Relaxed structures from a DFT study of a stack of HfO2/SiO2 on Si(001)

They can include metastable forms and reference structures, such as a clean host or a free molecule. Learned potentials proposed many of the starting structures, and made any amorphous part.

A periodic cell (H4Hf33O130Si122), relaxed in r2SCAN:
289
Lattice="10.8885 0 0 0 10.8885 0 1.0762 -0.3654 37.9438" pbc="T T T"
O 2.86 2.733 0.129
O 8.323 8.116 0.183
Si 9.467 9.271 0.248
Si 4.04 3.858 0.273
Si 1.597 1.737 0.405
Si 2.009 7.05 0.361
Si 4.108 9.39 0.403
Si 7.206 6.974 0.482
Si 7.518 1.801 0.553
Si 9.188 3.582 0.59
Si 0.248 8.15 1.528
Si 2.832 0.054 1.599
Si 5.681 2.783 1.639
Si 8.491 0.023 1.7
Si 3.035 5.466 1.706
Si 5.639 8.199 1.729
Si 0.107 2.769 1.841
Si 8.314 5.388 1.783
Si 4.277 1.381 2.963
Si 9.79 6.798 2.984
Si 1.535 9.534 2.986
Si 7.04 9.577 3.033
Si 6.933 4.106 3.146
Si 1.567 4.162 3.058
Si 4.348 6.807 3.116
Si 9.789 1.298 3.181
Si 5.635 0.03 4.372
Si 2.934 2.742 4.364
Si 8.354 2.709 4.43
Si 0.22 5.494 4.429
Si 2.917 8.192 4.375
Si 8.409 8.17 4.357
Si 5.651 5.47 4.522
Si 0.262 10.84 4.482
Si 1.612 1.375 5.778
Si 6.986 1.366 5.773
Si 4.256 4.084 5.792
Si 9.739 4.095 5.765
Si 1.573 6.849 5.773
Si 7.063 6.84 5.794
Si 4.29 9.546 5.754
Si 9.739 9.501 5.786
Si 8.366 0 7.106
Si 0.219 2.731 7.124
Si 5.641 2.733 7.13
Si 2.914 5.475 7.127
Si 5.666 8.194 7.13
Si 2.956 0.021 7.152
Si 8.397 5.453 7.155
Si 0.21 8.162 7.155
Si 4.319 1.383 8.518
Si 9.721 1.364 8.47
Si 1.566 4.118 8.486
Si 7.003 4.086 8.492
Si 4.298 6.812 8.487
Si 9.748 6.811 8.531
Si 1.574 9.532 8.493
Si 7.032 9.549 8.499
Si 11.06 -0.018 9.826
Si 8.351 2.71 9.848
Si 2.959 2.787 9.833
Si 5.697 0.028 9.865
Si 5.652 5.449 9.859
Si 11.101 5.445 9.881
Si 2.954 8.183 9.853
Si 8.371 8.18 9.875
Si 1.566 1.383 11.073
Si 9.687 4.087 11.194
Si 1.588 6.823 11.217
Si 6.992 6.819 11.223
Si 4.356 9.539 11.197
Si 7.03 1.361 11.286
Si 4.321 4.107 11.272
Si 9.709 9.539 11.266
Si 2.97 0.089 12.405
Si 11.064 2.658 12.433
Si 2.967 5.517 12.606
Si 8.342 5.463 12.578
Si 5.682 8.185 12.633
Si 11.113 8.176 12.581
Si 8.332 -0.036 12.697
Si 5.68 2.731 12.659
Si 1.531 4.043 13.714
Si 1.671 9.61 13.751
Si 4.282 1.315 13.936
Si 9.788 1.327 13.93
Si 9.736 6.817 13.938
Si 7.015 4.122 14.034
Si 4.255 6.922 14.05
Si 7.004 9.485 14.159
Si 2.625 2.52 15.071
Si 10.941 5.184 15.079
Si 0.56 0.186 15.171
Si 8.731 2.969 15.194
Si 3.28 8.775 15.228
Si 5.096 10.403 15.248
Si 5.85 5.768 15.316
Si 8.242 7.849 15.466
O 1.57 1.393 15.618
O 9.848 4.085 15.686
O 7.061 6.767 15.773
H 0.845 5.811 16.16
O 3.054 3.34 16.409
O 8.179 2.189 16.521
H 5.371 -0.052 16.648
O 11.198 10.249 16.571
O 5.106 5.416 16.723
O 2.489 8.653 16.695
O 8.911 8.106 16.954
Si 1.283 9.364 17.543
O 6.471 3.558 17.887
Si 7.855 2.725 18.014
Si 2.587 3.39 17.958
O 10.026 5.92 17.987
O 1.063 3.984 18.08
Si 5.308 4.656 18.126
Si 9.784 7.511 18.197
O 11.223 8.249 18.233
O 9.218 3.48 18.508
O 2.677 1.904 18.565
O 3.822 4.218 18.64
Si 10.496 4.504 18.647
O 1.963 10.266 18.702
O 7.438 1.515 18.976
O 5.944 5.581 19.295
Si 2.067 0.771 19.526
O 9.001 7.748 19.628
O 0.566 1.293 19.891
O 6.664 10.082 19.986
O 10.721 4.76 20.218
Si 7.53 0.556 20.259
O 9.128 0.27 20.436
Si 6.384 5.198 20.809
O 2.933 0.596 20.875
Si 10.389 1.046 21.055
O 7.828 4.541 21.082
Si 9.195 8.002 21.223
Hf 5.996 8.812 21.316
O 5.281 4.165 21.44
O 6.38 6.672 21.51
O 10.365 8.965 21.583
O 7.078 1.22 21.653
O 3.251 5.769 21.664
Hf 9.716 4.478 21.828
O 10.029 2.43 21.899
O 4.143 8.243 21.881
O 9.32 6.593 22.078
O 7.856 8.582 22.053
O 2.847 3.154 22.17
Si 3.886 4.376 22.194
O 1.545 7.706 22.151
O 11.041 0.292 22.336
Si 3.01 7.196 22.37
O 5.388 10.29 22.578
Hf 3.146 1.046 22.789
O 11.29 4.825 23.146
Hf 0.689 9.245 23.123
Hf 7.58 6.648 23.332
O 2.58 9.967 23.288
Hf 6.575 0.86 23.539
O 4.9 1.97 23.585
O 1.587 1.823 23.735
O 6.467 5.021 23.819
O 3.837 4.612 23.852
O 8.857 4.876 23.95
Hf 10.432 1.551 23.957
O 8.406 1.994 24.007
O 3.343 7.219 24.045
O 5.877 7.628 24.038
Hf 4.434 9.205 24.127
Hf 1.842 3.838 24.174
Hf 10.426 6.043 24.733
O 11.458 7.839 24.659
O 10.631 10.612 24.732
O 8.726 7.463 24.787
O 6.217 10.157 24.893
Hf 7.5 3.618 25.012
Hf 5.037 5.935 24.983
O 3.713 0.346 25.056
O 10.995 3.083 25.258
O 6.578 1.682 25.547
O 1.376 5.49 25.467
Hf 4.539 2.21 25.721
O 2.713 3.02 25.899
O 5.584 4.022 25.929
Hf 2.152 7.327 26.009
O 3.712 8.782 26.029
O 6.696 6.282 26.323
O 3.756 6.033 26.506
O 8.599 9.779 26.522
O 9.785 6.004 26.608
Hf 6.815 -0.236 26.758
O 1.451 0.785 26.847
Hf 8.294 7.596 26.783
Hf 10.518 10.43 26.787
O 7.992 3.767 26.905
O 1.276 9.129 26.866
Hf 3.016 10.483 26.903
O 9.92 1.462 27.032
Hf 0.934 2.724 27.156
O 4.687 0.899 27.352
O 6.491 8.825 27.556
Hf 6.505 4.924 27.89
O 9.969 7.953 28.019
O 1.94 6.912 28.069
O 7.262 1.141 28.191
O 10.385 3.922 28.201
O 2.236 3.799 28.318
Hf 8.872 2.504 28.376
O 4.9 3.676 28.451
Hf 3.374 5.48 28.491
O 8.018 6.181 28.547
Hf 9.951 5.863 28.749
O 5.219 6.397 28.846
O 2.768 9.729 28.864
O 10.615 10.342 28.871
Hf 0.83 8.52 28.974
Hf 5.592 1.887 29.203
O 0.919 1.875 29.345
O 7.294 3.478 29.402
Hf 5.759 8.337 29.387
O 5.404 10.494 29.659
O 3.722 1.515 29.895
O 11.064 6.945 30.111
Hf 2.351 2.978 30.199
O 9.273 1.889 30.271
O 2.9 5.121 30.378
O 7.374 8.211 30.366
Hf 3.599 10.371 30.519
Hf 10.894 0.498 30.582
O 9.532 4.673 30.738
O 4.398 8.479 30.887
O 0.917 9.37 30.882
O 5.846 2.509 31.235
Hf 7.923 3.253 31.392
O 1.937 0.866 31.602
O 1.049 3.696 31.651
Si 7.705 8.411 31.935
Si 10.571 4.512 31.956
O 3.497 3.388 32.068
O 7.066 4.935 32.072
Hf 11.159 7.876 32.135
O 9.167 7.85 32.197
O 9.875 0.099 32.273
O 2.389 7.22 32.254
O 7.456 9.959 32.307
Si 4.825 2.604 32.51
Hf 2.509 5.192 32.457
O 7.803 1.714 32.624
O 11.23 5.823 32.619
O 3.201 9.844 32.696
O 6.496 7.597 32.754
Si 8.402 0.253 32.917
O 4.252 1.122 32.88
O 4.718 5.951 32.941
Si 2.738 0.482 32.99
Hf 4.049 7.96 32.955
O 9.753 3.6 33.06
Si 6.368 5.944 33.089
O 5.436 3.319 33.843
O 11.189 8.726 33.925
O 1.916 0.783 34.311
O 2.43 5.205 34.418
O 8.256 0.071 34.541
O 7.178 5.84 34.503
Si 9.974 3.445 34.721
O 3.407 7.624 34.812
O 11.5 2.889 35.062
O 9.249 7.472 35.235
O 3.479 2.544 35.323
O 8.778 2.517 35.25
O 9.63 4.919 35.276
Si 1.947 1.962 35.437
Si 5.106 2.801 35.37
Si 2.434 6.459 35.436
Si 10.746 8.143 35.356
O 6.191 1.572 35.518
Si 8.477 6.065 35.466
Si 7.804 1.247 35.553
O 11.814 6.986 35.726
O 5.435 3.81 36.611
O 10.8 9.229 36.595
O 1.856 1.274 36.902
O 2.863 5.891 36.9
O 7.857 5.998 36.967
O 8.153 0.785 37.052
H 5.834 9.597 37.137
H 10.751 3.641 37.205
O 4.103 7.888 37.87

A periodic cell (H4Hf33O130Si122), relaxed in HSE06:
289
Lattice="10.8885 0 0 0 10.8885 0 1.0762 -0.3654 37.9438" pbc="T T T"
O 2.861 2.719 0.161
O 8.324 8.109 0.216
Si 4.038 3.844 0.292
Si 9.468 9.261 0.266
Si 1.6 1.723 0.425
Si 2.01 7.05 0.373
Si 4.108 9.388 0.428
Si 7.205 6.971 0.5
Si 7.513 1.794 0.579
Si 9.18 3.569 0.623
Si 0.248 8.143 1.544
Si 2.831 0.049 1.623
Si 8.488 0.012 1.714
Si 5.677 2.776 1.661
Si 3.031 5.459 1.715
Si 5.637 8.191 1.746
Si 8.309 5.382 1.802
Si 0.106 2.757 1.856
Si 4.275 1.375 2.981
Si 9.789 6.791 2.996
Si 1.532 9.526 3
Si 7.038 9.569 3.046
Si 1.565 4.155 3.067
Si 4.345 6.797 3.126
Si 9.787 1.288 3.192
Si 6.928 4.101 3.16
Si 5.634 0.023 4.381
Si 2.931 2.737 4.373
Si 8.353 2.702 4.433
Si 0.217 5.486 4.435
Si 2.916 8.184 4.381
Si 8.408 8.162 4.365
Si 5.646 5.463 4.533
Si 0.259 10.831 4.492
Si 1.609 1.37 5.782
Si 6.984 1.36 5.776
Si 4.252 4.078 5.798
Si 9.736 4.087 5.767
Si 1.571 6.842 5.775
Si 7.061 6.833 5.798
Si 4.288 9.539 5.757
Si 9.737 9.494 5.791
Si 8.364 -0.006 7.105
Si 0.216 2.725 7.123
Si 5.639 2.727 7.13
Si 2.911 5.47 7.127
Si 5.664 8.188 7.129
Si 2.954 0.015 7.15
Si 8.396 5.446 7.154
Si 0.208 8.155 7.155
Si 4.316 1.377 8.514
Si 9.718 1.359 8.466
Si 1.563 4.112 8.481
Si 7.001 4.08 8.487
Si 4.296 6.807 8.482
Si 9.746 6.804 8.527
Si 1.573 9.526 8.488
Si 7.029 9.545 8.494
Si 11.058 -0.024 9.815
Si 8.349 2.705 9.839
Si 2.956 2.783 9.824
Si 5.649 5.443 9.847
Si 2.953 8.179 9.845
Si 5.696 0.022 9.857
Si 11.1 5.44 9.873
Si 8.369 8.175 9.864
Si 1.563 1.378 11.058
Si 9.685 4.083 11.182
Si 1.587 6.82 11.204
Si 6.989 6.814 11.207
Si 4.356 9.534 11.186
Si 7.028 1.357 11.274
Si 4.318 4.104 11.258
Si 9.707 9.535 11.252
Si 2.969 0.086 12.386
Si 11.061 2.652 12.415
Si 5.677 2.728 12.641
Si 2.968 5.516 12.589
Si 8.34 5.461 12.557
Si 5.682 8.179 12.617
Si 11.111 8.172 12.562
Si 8.331 -0.042 12.68
Si 1.53 4.04 13.688
Si 1.671 9.606 13.727
Si 4.279 1.312 13.915
Si 9.785 1.322 13.91
Si 9.731 6.816 13.913
Si 7.013 4.122 14.007
Si 4.257 6.919 14.035
Si 7.005 9.477 14.137
Si 2.622 2.519 15.047
Si 10.933 5.178 15.046
Si 0.561 0.184 15.142
Si 8.724 2.967 15.166
Si 3.283 8.776 15.201
Si 5.097 10.398 15.215
Si 5.856 5.766 15.297
Si 8.243 7.846 15.448
O 1.565 1.393 15.578
O 9.838 4.082 15.643
O 7.063 6.766 15.746
H 0.828 5.799 16.135
O 3.037 3.334 16.388
O 8.17 2.198 16.497
O 11.209 10.254 16.544
H 5.374 -0.064 16.616
O 5.125 5.404 16.707
O 2.499 8.665 16.67
O 8.913 8.1 16.935
Si 1.293 9.373 17.517
Si 2.579 3.394 17.937
O 6.467 3.543 17.888
Si 7.859 2.725 17.993
O 10.039 5.932 17.982
O 1.062 3.999 18.068
Si 5.311 4.647 18.111
Si 9.794 7.521 18.179
O 11.231 8.259 18.202
O 9.216 3.495 18.472
O 2.657 1.913 18.553
O 3.821 4.215 18.611
Si 10.495 4.511 18.633
O 1.967 10.274 18.678
O 7.467 1.511 18.959
O 5.939 5.567 19.287
Si 2.059 0.774 19.509
O 9.025 7.766 19.615
O 11.443 1.274 19.882
O 6.659 10.091 19.971
Si 7.528 0.559 20.248
O 10.703 4.745 20.206
O 9.12 0.267 20.448
Si 6.372 5.197 20.804
O 2.925 0.611 20.856
Si 10.385 1.042 21.052
O 7.812 4.545 21.091
Si 9.195 8 21.214
Hf 5.991 8.811 21.294
O 5.266 4.176 21.439
O 6.365 6.672 21.498
O 7.064 1.224 21.635
O 10.353 8.958 21.613
O 3.241 5.781 21.672
Hf 9.707 4.478 21.821
O 10.029 2.427 21.893
O 4.146 8.249 21.88
O 7.847 8.568 22.029
O 9.31 6.587 22.06
O 2.841 3.171 22.174
Si 3.877 4.391 22.198
O 1.552 7.725 22.153
O 11.04 0.294 22.333
Si 3.012 7.21 22.373
O 5.412 10.274 22.576
Hf 3.128 1.058 22.77
O 11.269 4.821 23.148
Hf 0.694 9.254 23.129
Hf 7.571 6.65 23.32
O 2.59 9.981 23.279
Hf 6.572 0.866 23.524
O 4.882 1.952 23.572
O 1.579 1.838 23.721
O 6.463 5.027 23.828
Hf 10.431 1.562 23.948
O 3.832 4.622 23.852
O 8.847 4.883 23.943
O 8.4 2.003 24.002
O 3.344 7.233 24.045
O 5.875 7.625 24.043
Hf 4.439 9.214 24.127
Hf 1.836 3.849 24.177
Hf 10.417 6.051 24.728
O 11.455 7.847 24.661
O 10.635 10.632 24.734
O 8.719 7.455 24.78
O 6.215 10.173 24.894
Hf 7.492 3.626 25.016
Hf 5.036 5.937 24.992
O 3.707 0.347 25.071
O 10.998 3.08 25.26
O 6.567 1.696 25.525
O 1.368 5.502 25.454
Hf 4.53 2.205 25.707
O 2.707 3.024 25.893
O 5.578 4.025 25.933
Hf 2.15 7.333 26.011
O 3.703 8.791 26.026
O 6.691 6.286 26.332
O 3.747 6.043 26.509
O 8.605 9.782 26.52
O 9.78 6.013 26.604
Hf 6.823 -0.228 26.754
Hf 8.296 7.595 26.781
Hf 10.524 10.445 26.789
O 1.454 0.789 26.861
O 7.979 3.769 26.912
O 1.277 9.137 26.874
Hf 3.016 10.486 26.913
O 9.926 1.472 27.047
Hf 0.932 2.726 27.161
O 4.687 0.916 27.349
O 6.502 8.841 27.564
Hf 6.505 4.934 27.899
O 9.97 7.947 28.02
O 1.936 6.915 28.067
O 7.255 1.155 28.182
O 10.38 3.929 28.203
O 2.236 3.799 28.322
Hf 8.867 2.513 28.382
O 4.904 3.697 28.473
Hf 3.373 5.483 28.494
O 8.021 6.188 28.547
Hf 9.953 5.873 28.746
O 5.212 6.414 28.847
O 2.77 9.73 28.876
O 10.618 10.341 28.869
Hf 0.828 8.524 28.976
Hf 5.59 1.895 29.204
O 0.918 1.882 29.363
O 7.293 3.48 29.413
Hf 5.765 8.351 29.394
O 5.399 10.502 29.652
O 3.725 1.523 29.902
O 11.061 6.95 30.111
Hf 2.352 2.986 30.205
O 9.262 1.881 30.269
O 2.89 5.119 30.378
O 7.373 8.23 30.381
Hf 3.603 10.382 30.527
Hf 10.889 0.498 30.584
O 9.541 4.654 30.766
O 4.414 8.5 30.901
O 0.902 9.37 30.883
O 5.853 2.501 31.248
Hf 7.925 3.252 31.402
O 1.939 0.858 31.608
O 1.065 3.698 31.67
Si 7.715 8.42 31.945
Si 10.585 4.504 31.978
O 3.513 3.401 32.063
O 7.073 4.93 32.098
Hf 11.163 7.874 32.141
O 9.174 7.858 32.196
O 9.881 0.107 32.279
O 2.403 7.225 32.261
O 7.469 9.963 32.33
Si 4.827 2.605 32.516
Hf 2.52 5.199 32.462
O 7.821 1.719 32.637
O 11.245 5.824 32.617
O 3.208 9.85 32.702
O 6.514 7.599 32.764
Si 8.415 0.259 32.932
O 4.244 1.128 32.881
Si 2.736 0.483 32.997
O 4.737 5.966 32.954
Hf 4.06 7.966 32.964
O 9.786 3.6 33.096
Si 6.384 5.951 33.105
O 5.427 3.308 33.858
O 11.184 8.715 33.937
O 1.919 0.788 34.318
O 2.444 5.222 34.422
O 7.191 5.849 34.519
O 8.27 0.077 34.554
Si 9.993 3.442 34.753
O 3.422 7.635 34.821
O 11.515 2.885 35.104
O 3.488 2.524 35.346
O 8.801 2.508 35.272
O 9.631 4.91 35.308
O 9.264 7.46 35.258
Si 5.112 2.787 35.385
Si 2.451 6.471 35.443
Si 10.756 8.138 35.371
O 6.207 1.571 35.523
Si 1.957 1.949 35.459
Si 8.485 6.061 35.489
Si 7.819 1.247 35.569
O 11.834 6.994 35.736
O 5.435 3.786 36.633
O 10.802 9.215 36.616
O 1.873 1.251 36.918
O 2.876 5.905 36.906
O 7.859 6.002 36.985
O 8.153 0.793 37.072
H 10.732 3.623 37.234
H 5.831 9.595 37.162
O 4.099 7.893 37.901
